Relaxed structures from a DFT study of the asymmetric 21.8° grain boundary (1 -5 3)/(1 -17 5) (Σ21) in bcc Mo

They can include metastable forms and reference structures, such as a clean host or a free molecule. Learned potentials proposed many of the starting structures, and made any amorphous part.

A form of the boundary (Mo335), relaxed in r2SCAN:
335
Lattice="11.7891 0 0.0005 5.8946 14.9454 0.0005 -3.3325 4.4275 30.0866" pbc="T T T"
Mo 13.023 9.481 0.087
Mo 7.156 14.447 0.144
Mo 7.202 4.481 0.159
Mo 3.761 8.462 0.337
Mo 9.73 3.494 0.448
Mo 9.661 13.452 0.407
Mo 6.313 7.465 0.632
Mo 12.16 12.459 0.604
Mo 12.255 2.502 0.759
Mo 14.689 11.456 0.817
Mo 2.98 1.496 1.034
Mo 8.871 6.477 0.961
Mo 5.426 10.455 1.088
Mo 5.468 0.497 1.226
Mo 11.406 5.494 1.293
Mo 7.969 9.462 1.419
Mo 13.891 14.45 1.387
Mo 2.134 4.477 1.597
Mo 16.399 13.455 1.639
Mo 4.627 3.468 1.828
Mo 10.5 8.476 1.751
Mo 7.139 12.451 1.938
Mo 7.211 2.489 1.99
Mo 13.01 7.476 2.022
Mo 9.747 1.514 2.285
Mo 3.754 6.452 2.275
Mo 9.639 11.462 2.252
Mo 0.463 0.508 2.547
Mo 6.357 5.454 2.481
Mo 12.12 10.468 2.481
Mo 14.652 9.472 2.68
Mo 8.939 4.498 2.861
Mo 5.413 8.456 2.93
Mo 8.865 14.45 2.886
Mo 13.845 12.478 3.147
Mo 11.296 13.453 3.058
Mo 11.421 3.506 3.174
Mo 8.013 7.471 3.313
Mo 4.57 11.465 3.42
Mo 2.141 2.45 3.513
Mo 10.54 6.523 3.743
Mo 7.084 10.429 3.739
Mo 13.11 15.472 3.722
Mo 4.613 1.46 3.773
Mo 13.02 5.477 4.046
Mo 15.617 14.481 4.046
Mo 9.576 9.473 4.164
Mo 6.447 3.438 4.27
Mo 6.305 13.413 4.252
Mo 3.702 4.454 4.351
Mo 12.061 8.545 4.484
Mo 2.812 7.483 4.586
Mo 9.007 2.524 4.709
Mo 5.515 6.379 4.679
Mo 8.749 12.454 4.695
Mo 13.825 10.59 4.949
Mo 11.384 1.378 5.041
Mo 11.139 11.466 4.964
Mo 8.055 5.475 5.217
Mo 4.492 9.435 5.244
Mo 13.059 13.598 5.426
Mo 8.024 15.276 5.434
Mo 6.961 8.406 5.61
Mo 10.634 4.679 5.739
Mo 15.43 12.619 5.769
Mo 10.51 14.456 5.756
Mo 1.175 3.158 5.869
Mo 6.663 1.369 6.062
Mo 6.104 11.291 6.057
Mo 9.404 7.596 6.169
Mo 5.602 4.114 6.46
Mo 8.45 10.522 6.568
Mo 3.498 2.303 6.704
Mo 4.158 6.69 6.711
Mo 11.871 7.021 6.749
Mo 13.961 8.869 6.799
Mo 5.804 13.747 6.792
Mo 15.385 15.566 6.753
Mo 8.206 3.479 7.109
Mo 1.873 5.177 7.139
Mo 12.795 11.69 7.076
Mo 10.733 9.717 7.181
Mo 6.804 6.287 7.438
Mo 8.391 13.032 7.564
Mo 5.176 8.881 7.733
Mo 3.526 11.255 7.808
Mo 6.768 15.801 7.807
Mo 10.851 3.125 7.882
Mo 13.336 14.254 7.955
Mo 5.749 1.886 8.233
Mo 9.317 5.796 8.178
Mo 4.202 4.587 8.429
Mo 7.794 8.555 8.469
Mo 2.532 7.18 8.645
Mo 10.855 12.5 8.633
Mo 6.05 11.212 8.689
Mo 9.248 15.204 8.69
Mo 12.708 9.744 8.794
Mo 4.156 13.82 8.828
Mo 8.338 1.559 9.008
Mo 1.7 2.944 8.975
Mo 11.799 5.471 9.161
Mo 6.758 4.238 9.27
Mo 10.217 8.106 9.327
Mo 5.157 6.891 9.532
Mo 8.523 10.843 9.55
Mo 3.437 9.494 9.698
Mo 6.771 13.556 9.715
Mo 13.506 12.189 9.825
Mo 11.733 14.803 9.931
Mo 5.024 16.178 9.868
Mo 4.169 2.551 10.117
Mo 9.271 3.857 10.096
Mo 2.526 5.19 10.324
Mo 7.663 6.545 10.363
Mo 12.635 7.805 10.525
Mo 5.994 9.209 10.591
Mo 10.958 10.51 10.571
Mo 4.257 11.867 10.728
Mo 9.252 13.193 10.664
Mo 14.321 14.507 10.881
Mo 7.568 15.849 10.859
Mo 6.75 2.225 11.098
Mo -0.002 3.525 11.051
Mo 5.1 4.88 11.319
Mo 10.133 6.167 11.269
Mo 3.426 7.531 11.517
Mo 8.479 8.852 11.48
Mo 6.782 11.528 11.649
Mo 13.51 10.196 11.659
Mo 11.784 12.836 11.736
Mo 5.072 14.184 11.805
Mo 10.088 15.491 11.888
Mo 9.28 1.882 11.995
Mo 2.523 3.202 12.101
Mo 7.622 4.536 12.225
Mo 0.846 5.84 12.3
Mo 5.954 7.199 12.453
Mo 10.961 8.51 12.46
Mo 4.258 9.872 12.612
Mo 9.278 11.186 12.591
Mo 14.342 12.527 12.762
Mo 7.591 13.845 12.751
Mo 12.642 15.172 12.912
Mo 5.905 16.493 12.942
Mo 5.071 2.878 13.116
Mo 10.126 4.194 13.155
Mo 3.394 5.526 13.317
Mo 8.458 6.854 13.364
Mo 1.706 8.186 13.483
Mo 6.777 9.527 13.552
Mo 11.8 10.853 13.597
Mo 5.08 12.196 13.709
Mo 10.105 13.507 13.75
Mo 15.177 14.849 13.887
Mo 8.423 16.163 13.932
Mo 7.605 2.551 14.092
Mo 0.849 3.86 14.135
Mo 5.93 5.201 14.303
Mo 10.96 6.517 14.323
Mo 4.247 7.861 14.481
Mo 9.28 9.184 14.487
Mo 2.553 10.526 14.624
Mo 7.587 11.847 14.65
Mo 12.647 13.184 14.76
Mo 5.905 14.51 14.84
Mo 10.964 15.834 14.94
Mo -1.666 2.214 15.043
Mo 3.389 3.539 15.147
Mo 8.447 4.863 15.246
Mo 1.706 6.19 15.326
Mo 6.765 7.526 15.436
Mo 11.799 8.848 15.463
Mo 5.073 10.189 15.6
Mo 10.106 11.512 15.605
Mo 3.393 12.857 15.763
Mo 8.423 14.172 15.784
Mo 13.504 15.513 15.951
Mo 6.747 16.823 15.994
Mo 5.929 3.211 16.154
Mo -0.825 4.524 16.199
Mo 4.247 5.867 16.337
Mo 9.272 7.178 16.377
Mo 2.553 8.52 16.49
Mo 7.576 9.846 16.534
Mo 12.647 11.187 16.604
Mo 5.895 12.519 16.723
Mo 10.959 13.847 16.769
Mo 4.227 15.18 16.932
Mo 9.282 16.495 16.971
Mo 8.448 2.88 17.145
Mo 1.71 4.202 17.175
Mo 6.761 5.529 17.336
Mo 0.011 6.847 17.325
Mo 5.075 8.188 17.495
Mo 10.094 9.501 17.474
Mo 3.391 10.863 17.626
Mo 8.399 12.174 17.634
Mo 13.507 13.533 17.786
Mo 6.73 14.837 17.862
Mo 11.83 16.172 17.986
Mo 5.073 17.491 18.092
Mo 4.264 3.883 18.198
Mo 9.281 5.189 18.282
Mo 2.568 6.538 18.351
Mo 7.571 7.845 18.437
Mo 0.843 9.177 18.428
Mo 5.873 10.521 18.607
Mo 10.926 11.842 18.569
Mo 4.22 13.207 18.817
Mo 9.252 14.493 18.767
Mo 14.355 15.848 19.035
Mo 7.603 17.148 18.988
Mo 6.785 3.525 19.228
Mo 0.032 4.867 19.205
Mo 5.101 6.181 19.423
Mo 10.096 7.507 19.359
Mo 3.395 8.863 19.516
Mo 8.358 10.164 19.495
Mo 1.718 11.569 19.562
Mo 6.689 12.829 19.724
Mo 11.826 14.184 19.762
Mo 5.081 15.516 19.991
Mo 10.184 16.822 19.97
Mo 9.329 3.195 20.218
Mo 2.619 4.57 20.156
Mo 0.846 7.185 20.262
Mo 7.582 5.817 20.371
Mo 10.915 9.879 20.388
Mo 5.83 8.53 20.537
Mo 9.195 12.482 20.554
Mo 4.135 11.267 20.759
Mo 7.595 15.135 20.817
Mo 2.553 13.903 20.926
Mo 12.653 16.429 21.112
Mo 6.014 17.814 21.078
Mo 10.197 5.553 21.258
Mo 1.644 9.629 21.293
Mo 5.104 4.169 21.397
Mo 8.302 8.161 21.398
Mo 11.821 12.194 21.442
Mo 3.498 6.874 21.454
Mo 6.559 10.818 21.618
Mo 10.151 14.786 21.658
Mo 5.036 13.578 21.909
Mo 8.603 17.487 21.854
Mo 1.017 5.119 22.132
Mo 3.501 16.248 22.204
Mo 7.585 3.572 22.28
Mo 10.827 8.119 22.279
Mo 9.177 10.493 22.353
Mo 5.962 6.341 22.522
Mo 7.549 13.086 22.648
Mo 3.62 9.656 22.906
Mo 12.48 14.196 22.947
Mo 1.558 7.683 23.01
Mo 6.147 15.894 22.977
Mo -1.032 3.807 23.333
Mo 8.548 5.626 23.295
Mo 0.392 10.504 23.287
Mo 2.481 12.353 23.338
Mo 10.194 12.683 23.376
Mo 10.854 17.07 23.382
Mo 5.902 8.851 23.518
Mo 8.751 15.26 23.626
Mo 4.949 11.777 23.917
Mo 8.249 8.083 24.029
Mo 7.69 18.004 24.025
Mo 13.177 16.216 24.218
Mo 3.843 4.917 24.331
Mo -1.077 6.754 24.318
Mo 3.719 14.694 24.348
Mo 7.392 10.967 24.477
Mo 6.329 4.097 24.653
Mo 1.294 5.775 24.661
Mo 9.861 9.939 24.843
Mo 6.298 13.898 24.87
Mo 2.969 17.995 25.046
Mo 3.213 7.908 25.123
Mo 0.527 8.783 25.138
Mo 5.603 6.919 25.391
Mo 8.837 12.995 25.407
Mo 5.345 16.849 25.378
Mo 11.541 11.89 25.501
Mo 2.292 10.828 25.602
Mo 10.651 14.919 25.735
Mo 8.047 5.96 25.835
Mo 7.905 15.935 25.817
Mo 4.777 9.9 25.922
Mo -1.264 4.892 26.041
Mo 1.332 13.897 26.041
Mo 7.269 8.944 26.347
Mo 3.813 12.85 26.344
Mo 9.74 17.914 26.314
Mo 1.242 3.901 26.364
Mo 12.211 16.923 26.573
Mo 9.782 7.908 26.667
Mo 6.339 11.902 26.774
Mo 0.508 6.896 26.939
Mo 2.932 15.868 26.912
Mo 3.057 5.921 27.028
Mo 5.488 4.924 27.2
Mo 8.939 10.917 27.156
Mo 5.413 14.875 27.226
Mo -0.299 9.901 27.407
Mo 13.89 18.865 27.54
Mo 2.233 8.905 27.605
Mo 7.996 13.919 27.605
Mo 4.713 7.911 27.835
Mo 10.598 12.921 27.812
Mo 4.606 17.859 27.802
Mo 7.214 6.922 28.148
Mo 1.343 11.897 28.065
Mo 7.142 16.884 28.097
Mo 3.852 10.898 28.335
Mo 9.726 15.906 28.259
Mo -2.046 5.919 28.447
Mo 12.219 14.897 28.49
Mo 0.461 4.923 28.7
Mo 6.383 9.911 28.668
Mo 2.946 13.88 28.793
Mo 8.885 18.876 28.86
Mo 8.927 8.919 28.999
Mo 5.482 12.896 29.125
Mo 11.373 17.877 29.052
Mo -0.336 7.917 29.27
Mo 2.098 16.871 29.328
Mo 2.192 6.914 29.483
Mo 8.039 11.908 29.455
Mo 4.623 15.879 29.638
Mo 4.691 5.921 29.68
Mo 10.591 10.911 29.749
Mo 7.196 4.926 29.943
Mo 7.151 14.893 29.928
Mo 1.33 9.893 30

A form of the boundary (Mo366), relaxed in r2SCAN:
366
Lattice="11.7891 0 -0.0021 5.8946 14.9454 0.0026 -3.493 -1.7113 32.9396" pbc="T T T"
Mo 10.113 6.971 0.142
Mo 15.957 11.943 0.088
Mo 4.244 2.004 0.166
Mo 6.697 10.952 0.332
Mo 6.757 1.006 0.445
Mo 12.652 5.985 0.423
Mo 9.234 9.956 0.593
Mo 9.258 0 0.69
Mo 3.408 4.993 0.717
Mo 11.767 8.958 0.89
Mo 5.866 13.947 0.895
Mo 5.937 3.997 1.022
Mo 8.394 12.94 1.116
Mo 14.314 7.964 1.198
Mo 8.453 2.989 1.293
Mo 10.917 11.949 1.385
Mo 10.953 1.996 1.514
Mo 5.064 6.978 1.504
Mo 1.71 1.004 1.707
Mo 13.438 10.947 1.672
Mo 7.59 5.973 1.795
Mo 4.221 0.015 1.964
Mo 4.168 9.955 1.968
Mo 10.103 4.97 2.061
Mo 12.633 13.945 2.236
Mo 12.674 3.998 2.286
Mo 6.696 8.958 2.252
Mo 9.226 7.962 2.503
Mo 15.114 12.952 2.497
Mo 3.445 3.012 2.595
Mo 5.815 11.952 2.713
Mo 11.782 6.972 2.789
Mo 5.948 2.014 2.858
Mo 8.347 10.954 2.944
Mo 2.575 5.983 3.121
Mo 8.445 1.006 3.168
Mo 10.899 9.953 3.228
Mo 10.892 0.005 3.322
Mo 5.111 5.012 3.448
Mo 7.55 13.958 3.445
Mo 13.455 8.95 3.576
Mo 10.072 12.962 3.723
Mo 7.601 3.981 3.774
Mo 4.193 7.974 3.928
Mo 0.916 2.013 4.029
Mo 10.08 2.944 4.011
Mo 12.611 11.934 4.044
Mo 6.709 6.987 4.211
Mo 3.45 1.034 4.378
Mo 9.237 5.953 4.439
Mo 15.072 10.938 4.352
Mo 5.926 -0.042 4.591
Mo 11.86 4.937 4.587
Mo 5.787 9.972 4.63
Mo 8.367 8.996 4.866
Mo 2.678 4.015 5.001
Mo 14.28 13.92 4.982
Mo 10.871 7.978 5.123
Mo 4.89 12.963 5.108
Mo 7.486 12.027 5.234
Mo 5.133 3.011 5.355
Mo 13.474 6.955 5.463
Mo 9.978 11.032 5.509
Mo 0.867 0.1 5.704
Mo 7.577 1.877 5.694
Mo 4.248 6.097 5.94
Mo 12.515 9.916 5.873
Mo 10.073 0.965 6.022
Mo 9.144 14.038 6.063
Mo 12.094 2.858 6.349
Mo 6.74 5.016 6.258
Mo 3.189 9.025 6.388
Mo 11.713 12.7 6.41
Mo 9.052 3.85 6.586
Mo 8.466 7.146 6.711
Mo 5.761 8.134 6.735
Mo 10.985 5.664 6.784
Mo 14.16 11.941 6.91
Mo 3.117 2.078 7
Mo 4.805 11.009 6.953
Mo 5.294 0.316 7.055
Mo 7.584 10.203 7.063
Mo 1.789 4.936 7.355
Mo 6.477 13.152 7.371
Mo 12.225 7.754 7.668
Mo 10.375 9.988 7.79
Mo 13.79 14.499 7.805
Mo 6.336 2.378 8.02
Mo 8.982 12.551 8.02
Mo 4.398 4.471 8.082
Mo 0.989 0.76 8.21
Mo 2.979 7.237 8.37
Mo 11.1 3.323 8.482
Mo 9.466 5.944 8.732
Mo 13.088 9.994 8.705
Mo 8.774 1.706 8.891
Mo 7.87 8.484 8.865
Mo 11.421 12.624 8.936
Mo 16.233 13.883 8.878
Mo 3.632 0.291 9.066
Mo 5.462 6.808 9.148
Mo 6.323 11.185 9.068
Mo 1.927 2.988 9.248
Mo 7.102 4.379 9.294
Mo 12.157 5.678 9.514
Mo 3.818 9.611 9.459
Mo 10.487 8.255 9.704
Mo 13.85 12.28 9.827
Mo 6.269 0.054 9.946
Mo 8.828 10.858 9.914
Mo 4.513 2.64 10.094
Mo 7.125 13.597 10.078
Mo 11.226 1.269 10.181
Mo 2.89 5.296 10.301
Mo 9.579 3.961 10.41
Mo 7.887 6.59 10.623
Mo 13.062 7.976 10.569
Mo 6.217 9.226 10.745
Mo 11.344 10.595 10.774
Mo 4.542 11.943 10.824
Mo 8.741 -0.332 10.909
Mo 9.648 13.265 10.945
Mo 2.024 0.974 11.109
Mo 7.066 2.328 11.098
Mo 12.146 3.648 11.326
Mo 5.376 4.944 11.275
Mo 3.738 7.613 11.437
Mo 10.495 6.313 11.559
Mo 8.799 8.939 11.742
Mo 13.867 10.278 11.699
Mo 7.112 11.61 11.904
Mo 12.175 12.936 11.888
Mo 4.573 0.65 12.033
Mo 5.382 14.248 11.987
Mo 9.585 1.959 12.14
Mo 2.882 3.304 12.208
Mo 7.918 4.615 12.368
Mo 13.021 5.966 12.44
Mo 6.223 7.264 12.521
Mo 11.341 8.627 12.647
Mo 4.555 9.938 12.681
Mo 9.649 11.286 12.833
Mo 14.667 12.606 12.852
Mo 7.085 0.313 12.996
Mo 7.945 13.938 12.995
Mo 0.351 1.639 13.14
Mo 5.399 2.968 13.162
Mo 10.465 4.298 13.352
Mo 3.724 5.622 13.354
Mo 8.782 6.953 13.55
Mo 13.85 8.286 13.572
Mo 7.094 9.612 13.713
Mo 12.166 10.945 13.771
Mo 5.404 12.269 13.854
Mo 10.469 13.606 13.937
Mo 9.605 -0.024 14.004
Mo 2.881 1.312 14.101
Mo 7.918 2.63 14.176
Mo 1.201 3.965 14.293
Mo 6.231 5.284 14.362
Mo 11.318 6.625 14.506
Mo 4.556 7.951 14.539
Mo 9.633 9.284 14.698
Mo 14.674 10.611 14.732
Mo 7.942 11.939 14.865
Mo 12.989 13.267 14.902
Mo 0.351 -0.355 15.007
Mo 5.407 0.973 15.063
Mo 10.454 2.298 15.178
Mo 3.72 3.625 15.235
Mo 8.774 4.957 15.373
Mo 2.047 6.286 15.434
Mo 7.089 7.618 15.546
Mo 12.157 8.95 15.644
Mo 5.406 10.278 15.725
Mo 10.47 11.608 15.829
Mo 15.511 12.933 15.892
Mo 2.883 -0.683 15.988
Mo 7.93 0.638 16.048
Mo 1.193 1.97 16.155
Mo 6.243 3.292 16.211
Mo 11.304 4.629 16.352
Mo 4.561 5.952 16.391
Mo 9.624 7.291 16.548
Mo 2.881 8.613 16.588
Mo 7.942 9.95 16.728
Mo 12.992 11.272 16.784
Mo 6.255 12.604 16.892
Mo -1.327 0.309 17.047
Mo 11.302 13.925 16.951
Mo 3.715 1.634 17.11
Mo 8.778 2.964 17.215
Mo 2.028 4.292 17.295
Mo 7.096 5.624 17.393
Mo 12.138 6.956 17.506
Mo 5.411 8.285 17.566
Mo 10.464 9.617 17.705
Mo 3.731 10.945 17.761
Mo 8.778 12.269 17.877
Mo 13.834 13.597 17.933
Mo 1.196 -0.024 18.037
Mo 6.243 1.303 18.075
Mo -0.49 2.631 18.207
Mo 4.552 3.959 18.241
Mo 9.629 5.291 18.401
Mo 2.867 6.617 18.433
Mo 7.954 7.958 18.578
Mo 12.984 9.278 18.646
Mo 6.267 10.612 18.764
Mo 11.303 11.931 18.838
Mo 4.58 13.267 18.936
Mo 3.715 -0.364 19.002
Mo 8.781 0.973 19.085
Mo 2.019 2.297 19.169
Mo 7.09 3.631 19.226
Mo 0.335 4.956 19.368
Mo 5.403 6.289 19.389
Mo 10.46 7.62 19.586
Mo 3.72 8.944 19.588
Mo 8.786 10.274 19.777
Mo 13.833 11.604 19.799
Mo 6.24 -0.695 19.945
Mo 7.099 12.929 19.944
Mo -0.482 0.636 20.087
Mo 4.535 1.957 20.107
Mo 9.63 3.304 20.258
Mo 2.844 4.615 20.293
Mo 7.962 5.978 20.419
Mo 1.164 7.276 20.499
Mo 6.267 8.627 20.571
Mo 11.303 9.938 20.731
Mo 4.6 11.283 20.799
Mo 9.612 12.592 20.906
Mo 8.803 -1.005 20.953
Mo 7.072 1.632 21.036
Mo 2.01 0.306 21.052
Mo 0.318 2.964 21.24
Mo 5.385 4.303 21.198
Mo 3.689 6.929 21.38
Mo 10.447 5.629 21.502
Mo 2.039 9.595 21.613
Mo 8.809 8.298 21.664
Mo 7.118 10.914 21.842
Mo 12.161 12.268 21.83
Mo 4.537 -0.023 21.994
Mo 5.444 13.574 22.031
Mo 9.643 1.299 22.115
Mo 2.841 2.647 22.166
Mo 7.968 4.017 22.194
Mo 6.298 6.652 22.316
Mo 1.122 5.266 22.37
Mo 4.606 9.282 22.529
Mo 11.295 7.946 22.639
Mo 9.672 10.603 22.846
Mo 2.959 11.973 22.759
Mo 7.06 -0.355 22.861
Mo 5.357 2.384 23.026
Mo 7.916 13.188 22.993
Mo 0.335 0.963 23.113
Mo 3.698 4.987 23.236
Mo 2.028 7.564 23.425
Mo 10.366 3.631 23.48
Mo 7.083 8.863 23.645
Mo 12.257 10.254 23.692
Mo 8.723 6.435 23.791
Mo 7.862 2.057 23.871
Mo 10.553 12.952 23.874
Mo 2.763 0.618 24.004
Mo 5.41 11.536 24.049
Mo -2.049 -0.641 24.061
Mo 6.315 4.759 24.074
Mo 1.096 3.248 24.234
Mo 4.719 7.298 24.208
Mo 3.085 9.919 24.458
Mo 11.206 6.005 24.569
Mo 13.196 12.482 24.729
Mo 5.203 0.691 24.919
Mo 9.786 8.772 24.857
Mo 7.849 10.864 24.92
Mo 0.395 -1.257 25.135
Mo 3.81 3.254 25.149
Mo 1.96 5.488 25.271
Mo 7.707 0.091 25.569
Mo 12.396 8.306 25.585
Mo 6.601 3.039 25.877
Mo 11.068 11.164 25.939
Mo 8.89 12.926 25.885
Mo 0.025 1.301 26.03
Mo 9.38 2.233 25.986
Mo 8.424 5.108 26.204
Mo 5.719 6.096 26.228
Mo 3.2 7.578 26.155
Mo 5.133 9.393 26.354
Mo 2.472 0.543 26.53
Mo 10.996 4.217 26.552
Mo 2.091 10.384 26.591
Mo 7.445 8.226 26.682
Mo 5.041 -0.795 26.876
Mo 4.111 12.278 26.917
Mo 9.937 7.145 26.999
Mo 1.67 3.326 27.067
Mo 6.608 11.365 27.245
Mo 13.318 13.142 27.235
Mo 4.207 2.21 27.43
Mo 0.711 6.287 27.477
Mo 9.052 10.231 27.584
Mo 6.699 1.215 27.705
Mo 9.295 0.279 27.832
Mo 3.314 5.264 27.816
Mo 11.506 9.227 27.938
Mo -0.096 -0.678 27.957
Mo 5.818 4.246 28.074
Mo 8.398 3.27 28.31
Mo 8.259 13.284 28.349
Mo 2.325 8.305 28.352
Mo 4.948 7.289 28.5
Mo -0.887 2.304 28.588
Mo 10.735 12.208 28.561
Mo 7.476 6.255 28.728
Mo 1.574 1.309 28.895
Mo 4.104 10.298 28.928
Mo 13.268 11.229 28.911
Mo 9.992 5.268 29.011
Mo 4.112 0.281 29.217
Mo 6.584 9.261 29.165
Mo 0.73 4.293 29.364
Mo 6.635 -0.716 29.494
Mo 9.074 8.23 29.492
Mo 3.292 13.237 29.617
Mo 3.286 3.289 29.712
Mo 11.61 7.259 29.819
Mo 5.74 12.236 29.771
Mo 5.838 2.288 29.995
Mo 8.237 11.228 30.081
Mo 8.369 1.29 30.226
Mo 2.403 6.27 30.15
Mo 10.74 10.23 30.345
Mo -0.929 0.29 30.442
Mo 4.959 5.28 30.436
Mo 1.552 -0.703 30.703
Mo 7.489 4.284 30.687
Mo 1.511 9.244 30.653
Mo 4.082 8.273 30.879
Mo 10.017 3.287 30.971
Mo 9.964 13.227 30.975
Mo 6.595 7.269 31.144
Mo 12.475 12.238 31.232
Mo 0.746 2.295 31.268
Mo 9.121 6.265 31.435
Mo 3.232 11.246 31.425
Mo 3.268 1.294 31.554
Mo 5.732 10.253 31.646
Mo -0.129 5.278 31.742
Mo 5.791 0.303 31.824
Mo 8.248 9.245 31.917
Mo 8.319 -0.705 32.044
Mo 2.417 4.285 32.049
Mo 10.776 8.249 32.222
Mo 4.927 13.243 32.25
Mo 4.951 3.287 32.346
Mo 1.532 7.257 32.517
Mo 7.428 12.237 32.494
Mo 7.487 2.29 32.608
Mo 4.072 6.271 32.798
Mo 9.941 11.238 32.774
Mo -1.772 1.299 32.852
